Relaxed structures from a DFT study of AlH(CH3)I adsorbed on Al-terminated γ-TiAl(110)

They can include metastable forms and reference structures, such as a clean host or a free molecule. Learned potentials proposed many of the starting structures, and made any amorphous part.

A slab (Al49CH4ITi36), relaxed in rev-vdW-DF2 with the first 48 atoms held:
91
Lattice="12.1905 0 0 -4.0635 11.2331 0 0 0 25" pbc="T T F"
Al 0 1.404 6
Al 4.064 1.404 6
Al 8.127 1.404 6
Al 0 4.212 6
Al 4.064 4.212 6
Al 8.127 4.212 6
Al 0 7.021 6
Al 4.064 7.021 6
Al 8.127 7.021 6
Al 0 9.829 6
Al 4.064 9.829 6
Al 8.127 9.829 6
Ti 2.032 0 7.404
Ti 6.095 0 7.404
Ti 10.159 0 7.404
Ti 2.032 2.808 7.404
Ti 6.095 2.808 7.404
Ti 10.159 2.808 7.404
Ti -2.032 5.617 7.404
Ti 2.032 5.617 7.404
Ti 6.095 5.617 7.404
Ti -2.032 8.425 7.404
Ti 2.032 8.425 7.404
Ti 6.095 8.425 7.404
Al 0 1.404 8.808
Al 4.064 1.404 8.808
Al 8.127 1.404 8.808
Al 0 4.212 8.808
Al 4.064 4.212 8.808
Al 8.127 4.212 8.808
Al 0 7.021 8.808
Al 4.064 7.021 8.808
Al 8.127 7.021 8.808
Al 0 9.829 8.808
Al 4.064 9.829 8.808
Al 8.127 9.829 8.808
Ti 2.032 0 10.212
Ti 6.095 0 10.212
Ti 10.159 0 10.212
Ti 2.032 2.808 10.212
Ti 6.095 2.808 10.212
Ti 10.159 2.808 10.212
Ti -2.032 5.617 10.212
Ti 2.032 5.617 10.212
Ti 6.095 5.617 10.212
Ti -2.032 8.425 10.212
Ti 2.032 8.425 10.212
Ti 6.095 8.425 10.212
Al -0.003 1.398 11.633
Al 4.065 1.408 11.636
Al 8.127 1.409 11.632
Al -0.003 4.207 11.62
Al 4.062 4.217 11.642
Al 8.131 4.22 11.635
Al -0.004 7.031 11.633
Al 4.061 7.009 11.641
Al 0.001 9.829 11.636
Al 4.061 9.826 11.629
Al 8.13 9.821 11.635
Al 8.136 7.03 11.657
Ti 6.111 0.009 13.042
Ti 2.023 2.802 13.044
Ti 6.097 2.821 13.047
Ti 10.164 2.815 13.033
Ti -2.005 5.633 13.042
Ti 2.039 8.418 13.04
Ti -2.024 11.229 13.034
Ti 6.075 11.223 13.042
Ti 1.988 5.615 13.053
Ti 6.119 5.622 13.087
Ti -1.998 8.426 13.115
Ti 6.06 8.41 13.06
Al 8.093 9.835 14.322
Al -0.01 1.386 14.355
Al 4.07 1.407 14.361
Al 8.131 1.41 14.358
Al -0.007 4.191 14.359
Al 4.049 4.218 14.363
Al 8.146 4.205 14.361
Al 4.034 7.005 14.385
Al 0.037 9.847 14.356
Al 4.052 9.824 14.372
Al 0.062 7.021 14.521
Al 8.045 7.006 14.547
Al -2.198 8.212 15.895
H 8.601 7.103 16.189
I -0.272 6.604 17.234
H -3.25 10.216 17.193
C -2.411 9.521 17.365
H -1.498 10.132 17.462
H -2.581 9.005 18.322

A slab (Al49CH4ITi36), relaxed in rev-vdW-DF2 with the first 48 atoms held:
91
Lattice="12.1905 0 0 -4.0635 11.2331 0 0 0 25" pbc="T T F"
Al 0 1.404 6
Al 4.064 1.404 6
Al 8.127 1.404 6
Al 0 4.212 6
Al 4.064 4.212 6
Al 8.127 4.212 6
Al 0 7.021 6
Al 4.064 7.021 6
Al 8.127 7.021 6
Al 0 9.829 6
Al 4.064 9.829 6
Al 8.127 9.829 6
Ti 2.032 0 7.404
Ti 6.095 0 7.404
Ti 10.159 0 7.404
Ti 2.032 2.808 7.404
Ti 6.095 2.808 7.404
Ti 10.159 2.808 7.404
Ti -2.032 5.617 7.404
Ti 2.032 5.617 7.404
Ti 6.095 5.617 7.404
Ti -2.032 8.425 7.404
Ti 2.032 8.425 7.404
Ti 6.095 8.425 7.404
Al 0 1.404 8.808
Al 4.064 1.404 8.808
Al 8.127 1.404 8.808
Al 0 4.212 8.808
Al 4.064 4.212 8.808
Al 8.127 4.212 8.808
Al 0 7.021 8.808
Al 4.064 7.021 8.808
Al 8.127 7.021 8.808
Al 0 9.829 8.808
Al 4.064 9.829 8.808
Al 8.127 9.829 8.808
Ti 2.032 0 10.212
Ti 6.095 0 10.212
Ti 10.159 0 10.212
Ti 2.032 2.808 10.212
Ti 6.095 2.808 10.212
Ti 10.159 2.808 10.212
Ti -2.032 5.617 10.212
Ti 2.032 5.617 10.212
Ti 6.095 5.617 10.212
Ti -2.032 8.425 10.212
Ti 2.032 8.425 10.212
Ti 6.095 8.425 10.212
Al 0.004 1.411 11.635
Al 4.061 1.399 11.62
Al 8.125 1.409 11.642
Al 4.059 4.222 11.633
Al 8.124 4.201 11.641
Al 0.003 7.013 11.635
Al 4.065 7.02 11.636
Al 8.125 7.018 11.63
Al -0.003 9.823 11.634
Al 4.065 9.833 11.636
Al 8.127 9.833 11.632
Al 0.01 4.222 11.657
Ti 2.037 0.006 13.033
Ti 10.16 0.012 13.047
Ti 2.058 2.825 13.042
Ti 6.102 5.61 13.04
Ti -2.052 8.415 13.043
Ti 2.04 8.421 13.034
Ti 6.11 8.434 13.042
Ti 2.024 11.227 13.045
Ti 6.051 2.807 13.053
Ti 10.182 2.814 13.087
Ti 2.065 5.618 13.116
Ti 10.124 5.601 13.06
Al -0.034 7.027 14.322
Al 0.019 1.396 14.361
Al 4.056 1.382 14.359
Al 8.113 1.41 14.363
Al 8.098 4.197 14.385
Al 4.1 7.039 14.356
Al 8.116 7.015 14.372
Al -0.01 9.811 14.355
Al 4.07 9.832 14.361
Al 8.131 9.835 14.358
Al -0.082 4.197 14.546
Al 4.125 4.213 14.521
Al 1.863 5.403 15.896
H 0.472 4.294 16.189
I 3.79 3.804 17.236
H 0.784 7.394 17.193
C 1.639 6.717 17.361
H 2.541 7.347 17.445
H 1.487 6.205 18.323

A slab (Al49CH4ITi36), relaxed in rev-vdW-DF2 with the first 48 atoms held:
91
Lattice="12.1905 0 0 -4.0635 11.2331 0 0 0 25" pbc="T T F"
Al 0 1.404 6
Al 4.064 1.404 6
Al 8.127 1.404 6
Al 0 4.212 6
Al 4.064 4.212 6
Al 8.127 4.212 6
Al 0 7.021 6
Al 4.064 7.021 6
Al 8.127 7.021 6
Al 0 9.829 6
Al 4.064 9.829 6
Al 8.127 9.829 6
Ti 2.032 0 7.404
Ti 6.095 0 7.404
Ti 10.159 0 7.404
Ti 2.032 2.808 7.404
Ti 6.095 2.808 7.404
Ti 10.159 2.808 7.404
Ti -2.032 5.617 7.404
Ti 2.032 5.617 7.404
Ti 6.095 5.617 7.404
Ti -2.032 8.425 7.404
Ti 2.032 8.425 7.404
Ti 6.095 8.425 7.404
Al 0 1.404 8.808
Al 4.064 1.404 8.808
Al 8.127 1.404 8.808
Al 0 4.212 8.808
Al 4.064 4.212 8.808
Al 8.127 4.212 8.808
Al 0 7.021 8.808
Al 4.064 7.021 8.808
Al 8.127 7.021 8.808
Al 0 9.829 8.808
Al 4.064 9.829 8.808
Al 8.127 9.829 8.808
Ti 2.032 0 10.212
Ti 6.095 0 10.212
Ti 10.159 0 10.212
Ti 2.032 2.808 10.212
Ti 6.095 2.808 10.212
Ti 10.159 2.808 10.212
Ti -2.032 5.617 10.212
Ti 2.032 5.617 10.212
Ti 6.095 5.617 10.212
Ti -2.032 8.425 10.212
Ti 2.032 8.425 10.212
Ti 6.095 8.425 10.212
Al -0.003 1.399 11.62
Al 4.062 1.409 11.642
Al 8.131 1.411 11.635
Al -0.004 4.223 11.633
Al 4.061 4.201 11.641
Al 0.001 7.021 11.636
Al 4.061 7.018 11.63
Al 8.129 7.013 11.634
Al 0.002 9.833 11.636
Al 4.063 9.833 11.632
Al 8.124 9.823 11.633
Al 8.137 4.222 11.657
Ti 6.096 0.013 13.047
Ti 10.163 0.007 13.033
Ti 10.186 2.825 13.042
Ti 2.038 5.61 13.04
Ti -2.024 8.421 13.033
Ti 2.047 8.434 13.042
Ti 6.075 8.415 13.042
Ti -2.04 11.227 13.044
Ti 1.987 2.808 13.054
Ti 6.119 2.814 13.087
Ti -1.998 5.619 13.115
Ti 6.06 5.602 13.06
Al 8.092 7.028 14.32
Al -0.008 1.383 14.358
Al 4.049 1.411 14.363
Al 8.146 1.397 14.361
Al 4.035 4.198 14.385
Al 0.037 7.039 14.356
Al 4.052 7.016 14.372
Al 0.007 9.832 14.361
Al 4.067 9.835 14.358
Al 8.117 9.811 14.355
Al 0.06 4.214 14.523
Al 8.046 4.197 14.546
Al 9.987 5.409 15.897
H 8.601 4.294 16.188
I -0.271 3.82 17.24
H 8.881 7.383 17.197
C 9.751 6.723 17.36
H -1.55 7.372 17.434
H 9.617 6.21 18.324

A slab (Al49CH4ITi36), relaxed in rev-vdW-DF2 with the first 48 atoms held:
91
Lattice="12.1905 0 0 -4.0635 11.2331 0 0 0 25" pbc="T T F"
Al 0 1.404 6
Al 4.064 1.404 6
Al 8.127 1.404 6
Al 0 4.212 6
Al 4.064 4.212 6
Al 8.127 4.212 6
Al 0 7.021 6
Al 4.064 7.021 6
Al 8.127 7.021 6
Al 0 9.829 6
Al 4.064 9.829 6
Al 8.127 9.829 6
Ti 2.032 0 7.404
Ti 6.095 0 7.404
Ti 10.159 0 7.404
Ti 2.032 2.808 7.404
Ti 6.095 2.808 7.404
Ti 10.159 2.808 7.404
Ti -2.032 5.617 7.404
Ti 2.032 5.617 7.404
Ti 6.095 5.617 7.404
Ti -2.032 8.425 7.404
Ti 2.032 8.425 7.404
Ti 6.095 8.425 7.404
Al 0 1.404 8.808
Al 4.064 1.404 8.808
Al 8.127 1.404 8.808
Al 0 4.212 8.808
Al 4.064 4.212 8.808
Al 8.127 4.212 8.808
Al 0 7.021 8.808
Al 4.064 7.021 8.808
Al 8.127 7.021 8.808
Al 0 9.829 8.808
Al 4.064 9.829 8.808
Al 8.127 9.829 8.808
Ti 2.032 0 10.212
Ti 6.095 0 10.212
Ti 10.159 0 10.212
Ti 2.032 2.808 10.212
Ti 6.095 2.808 10.212
Ti 10.159 2.808 10.212
Ti -2.032 5.617 10.212
Ti 2.032 5.617 10.212
Ti 6.095 5.617 10.212
Ti -2.032 8.425 10.212
Ti 2.032 8.425 10.212
Ti 6.095 8.425 10.212
Al 0.002 1.405 11.635
Al 4.065 1.412 11.623
Al 8.125 1.396 11.637
Al 0.002 4.209 11.633
Al 4.064 4.222 11.635
Al 8.125 4.21 11.635
Al 0.003 7.02 11.643
Al 4.06 7.031 11.638
Al 8.131 7.015 11.634
Al 0.004 9.822 11.635
Al 4.056 9.822 11.647
Al 8.132 9.832 11.632
Ti 2.049 0.003 13.037
Ti 2.043 2.819 13.038
Ti 6.096 2.802 13.04
Ti 10.145 2.799 13.043
Ti -2.038 8.419 13.037
Ti 2.017 11.226 13.044
Ti 2.041 5.632 13.052
Ti 6.092 5.625 13.053
Ti 10.161 5.603 13.059
Ti 1.983 8.423 13.124
Ti 6.131 8.428 13.057
Ti 6.104 11.226 13.058
Al 4.062 1.421 14.348
Al -0.004 4.187 14.348
Al 0.015 1.403 14.357
Al 8.118 1.392 14.368
Al 4.069 4.222 14.37
Al 8.124 4.207 14.364
Al 4.095 7.028 14.356
Al 8.145 7.017 14.378
Al 4.072 9.824 14.359
Al 8.164 9.834 14.376
Al -0.129 6.964 14.515
Al -0.07 9.846 14.498
Al 1.799 8.11 15.88
H 0.376 7.048 16.165
I 0.179 10.1 17.216
H 3.631 6.842 17.267
C 2.972 7.712 17.427
H 3.612 8.579 17.657
H 2.349 7.505 18.311

A slab (Al49CH4ITi36), relaxed in rev-vdW-DF2 with the first 48 atoms held:
91
Lattice="12.1905 0 0 -4.0635 11.2331 0 0 0 25" pbc="T T F"
Al 0 1.404 6
Al 4.064 1.404 6
Al 8.127 1.404 6
Al 0 4.212 6
Al 4.064 4.212 6
Al 8.127 4.212 6
Al 0 7.021 6
Al 4.064 7.021 6
Al 8.127 7.021 6
Al 0 9.829 6
Al 4.064 9.829 6
Al 8.127 9.829 6
Ti 2.032 0 7.404
Ti 6.095 0 7.404
Ti 10.159 0 7.404
Ti 2.032 2.808 7.404
Ti 6.095 2.808 7.404
Ti 10.159 2.808 7.404
Ti -2.032 5.617 7.404
Ti 2.032 5.617 7.404
Ti 6.095 5.617 7.404
Ti -2.032 8.425 7.404
Ti 2.032 8.425 7.404
Ti 6.095 8.425 7.404
Al 0 1.404 8.808
Al 4.064 1.404 8.808
Al 8.127 1.404 8.808
Al 0 4.212 8.808
Al 4.064 4.212 8.808
Al 8.127 4.212 8.808
Al 0 7.021 8.808
Al 4.064 7.021 8.808
Al 8.127 7.021 8.808
Al 0 9.829 8.808
Al 4.064 9.829 8.808
Al 8.127 9.829 8.808
Ti 2.032 0 10.212
Ti 6.095 0 10.212
Ti 10.159 0 10.212
Ti 2.032 2.808 10.212
Ti 6.095 2.808 10.212
Ti 10.159 2.808 10.212
Ti -2.032 5.617 10.212
Ti 2.032 5.617 10.212
Ti 6.095 5.617 10.212
Ti -2.032 8.425 10.212
Ti 2.032 8.425 10.212
Ti 6.095 8.425 10.212
Al 4.067 1.399 11.619
Al 8.124 1.43 11.634
Al 0.003 4.189 11.64
Al 4.063 4.199 11.611
Al 8.131 4.238 11.642
Al 0.008 7.002 11.617
Al 4.052 7.031 11.606
Al 0.013 9.82 11.609
Al 4.045 9.847 11.618
Al 0.001 1.381 11.662
Al 8.133 7.043 11.658
Al 8.132 9.825 11.676
Ti 6.069 0.015 13.014
Ti 2.069 2.754 13.045
Ti 6.076 2.842 13.02
Ti -1.999 5.632 13.014
Ti 2.087 5.581 12.987
Ti 6.011 5.657 13.026
Ti 2.013 8.425 13.001
Ti 10.064 0.013 13.074
Ti 10.15 2.829 13.102
Ti -1.912 8.425 13.131
Ti 5.975 8.454 13.061
Ti -1.914 11.161 13.108
Al 8.031 7.077 14.341
Al 0.024 1.349 14.362
Al 4.125 1.417 14.371
Al 8.063 1.439 14.374
Al 0.118 4.182 14.357
Al 4.056 4.206 14.353
Al 8.021 4.268 14.353
Al 0.175 6.968 14.355
Al 4.002 7.03 14.36
H -1.59 9.804 14.404
Al 3.967 9.847 14.383
Al 8.041 9.824 14.354
Al 0.262 9.814 14.673
Al -2.016 5.679 15.599
I 0.071 9.604 17.256
C -2.006 5.658 17.566
H 10.427 4.653 17.943
H 9.204 5.949 17.972
H -1.255 6.365 17.95
